Relaxed structures from a DFT study of these cases:
- solid SbBr3; molecular crystal
- gaseous SbBr3

They can include metastable forms, forms that only their symmetry keeps from distorting, and reference structures, such as a clean host or a free molecule. Many lattices were held, and may come from another functional.

The crystal (SbBr3), relaxed in rev-vdW-DF2 with the lattice free:
{"group": "P2_12_12_1", "cell": {"a": 4.189, "b": 9.78, "c": 12.611}, "sites": [["Br", "4a", 0.0324, 0, 0.3433], ["Br", "4a", 0.0391, 0.8163, 0.6146], ["Br", "4a", 0.0391, 0.1836, 0.6146], ["Sb", "4a", 0.1982, 0.5, 0.4847]]}
